Relaxed structures from a DFT study of Hf(NMe2)4 adsorbed on bare Ti(0001)

They can include metastable forms and reference structures, such as a clean host or a free molecule. Learned potentials proposed many of the starting structures, and made any amorphous part.

A slab (Ti64, net moment 14.4 μB), relaxed in rev-vdW-DF2 with the first 32 atoms held:
64
Lattice="11.6682 0 0 -5.8341 10.1049 0 0 0 30.8884" pbc="T T F"
Ti 0 1.684 4.982
Ti 2.917 1.684 4.982
Ti 5.834 1.684 4.982
Ti 8.751 1.684 4.982
Ti -1.459 4.211 4.982
Ti 1.459 4.211 4.982
Ti 4.375 4.211 4.982
Ti 7.293 4.211 4.982
Ti -2.917 6.737 4.982
Ti 0 6.737 4.982
Ti 2.917 6.737 4.982
Ti 5.834 6.737 4.982
Ti -4.375 9.262 4.982
Ti -1.459 9.262 4.982
Ti 1.459 9.262 4.982
Ti 4.375 9.262 4.982
Ti 1.459 0.842 7.287
Ti 4.375 0.842 7.287
Ti 7.293 0.842 7.287
Ti 10.209 0.842 7.287
Ti 0 3.369 7.287
Ti 2.918 3.369 7.287
Ti 5.834 3.369 7.287
Ti 8.751 3.369 7.287
Ti -1.459 5.895 7.287
Ti 1.459 5.895 7.287
Ti 4.375 5.895 7.287
Ti 7.293 5.895 7.287
Ti -2.917 8.421 7.287
Ti 0 8.421 7.287
Ti 2.918 8.421 7.287
Ti 5.834 8.421 7.287
Ti -0.009 1.694 9.679
Ti 2.907 1.689 9.679
Ti 5.825 1.691 9.68
Ti 8.736 1.689 9.679
Ti -1.472 4.213 9.679
Ti 1.445 4.22 9.68
Ti 4.367 4.217 9.679
Ti 7.282 4.218 9.679
Ti -2.927 6.745 9.678
Ti -0.006 6.741 9.679
Ti 2.901 6.739 9.681
Ti 5.823 6.746 9.679
Ti -4.389 9.269 9.68
Ti -1.471 9.266 9.679
Ti 1.447 9.277 9.68
Ti 4.37 9.265 9.68
Ti 1.46 0.843 11.837
Ti 4.377 0.839 11.835
Ti 7.293 0.844 11.843
Ti 10.212 0.842 11.832
Ti 0 3.368 11.838
Ti 2.919 3.367 11.833
Ti 5.835 3.369 11.837
Ti 8.752 3.367 11.837
Ti -1.457 5.893 11.833
Ti 1.46 5.893 11.845
Ti 4.377 5.895 11.835
Ti 7.295 5.894 11.835
Ti -2.916 8.421 11.837
Ti 0.002 8.419 11.835
Ti 2.917 8.421 11.833
Ti 5.836 8.419 11.842

A slab (Ti64, net moment 4.5 μB), relaxed in vdW-DF2 with the first 32 atoms held:
64
Lattice="11.8977 0 0 -5.9488 10.3037 0 0 0 31.496" pbc="T T F"
Ti 0 1.717 5.08
Ti 2.975 1.717 5.08
Ti 5.949 1.717 5.08
Ti 8.924 1.717 5.08
Ti -1.487 4.294 5.08
Ti 1.487 4.294 5.08
Ti 4.461 4.294 5.08
Ti 7.436 4.294 5.08
Ti -2.975 6.869 5.08
Ti 0 6.869 5.08
Ti 2.975 6.869 5.08
Ti 5.949 6.869 5.08
Ti -4.461 9.445 5.08
Ti -1.487 9.445 5.08
Ti 1.487 9.445 5.08
Ti 4.461 9.445 5.08
Ti 1.487 0.859 7.43
Ti 4.461 0.859 7.43
Ti 7.436 0.859 7.43
Ti 10.41 0.859 7.43
Ti 0 3.435 7.43
Ti 2.975 3.435 7.43
Ti 5.949 3.435 7.43
Ti 8.924 3.435 7.43
Ti -1.487 6.011 7.43
Ti 1.487 6.011 7.43
Ti 4.461 6.011 7.43
Ti 7.436 6.011 7.43
Ti -2.975 8.586 7.43
Ti 0 8.586 7.43
Ti 2.975 8.586 7.43
Ti 5.949 8.586 7.43
Ti -0.009 1.726 9.869
Ti 2.964 1.722 9.865
Ti 5.942 1.722 9.868
Ti 8.908 1.718 9.867
Ti -1.501 4.296 9.866
Ti 1.478 4.301 9.867
Ti 4.455 4.299 9.869
Ti 7.426 4.299 9.867
Ti -2.981 6.876 9.868
Ti -0.003 6.872 9.866
Ti 2.957 6.869 9.87
Ti 5.938 6.88 9.867
Ti -4.471 9.449 9.868
Ti -1.5 9.447 9.869
Ti 4.46 9.445 9.869
Ti 1.48 9.462 9.87
Ti 1.492 0.858 12.065
Ti 4.463 0.857 12.063
Ti 7.438 0.858 12.077
Ti 10.412 0.858 12.062
Ti 0.002 3.434 12.067
Ti 2.978 3.43 12.063
Ti 5.952 3.434 12.068
Ti 8.924 3.431 12.064
Ti -1.482 6.007 12.062
Ti 1.489 6.009 12.076
Ti 4.465 6.01 12.063
Ti 7.438 6.011 12.063
Ti -2.972 8.585 12.07
Ti 0.005 8.583 12.061
Ti 2.978 8.585 12.062
Ti 5.953 8.583 12.075
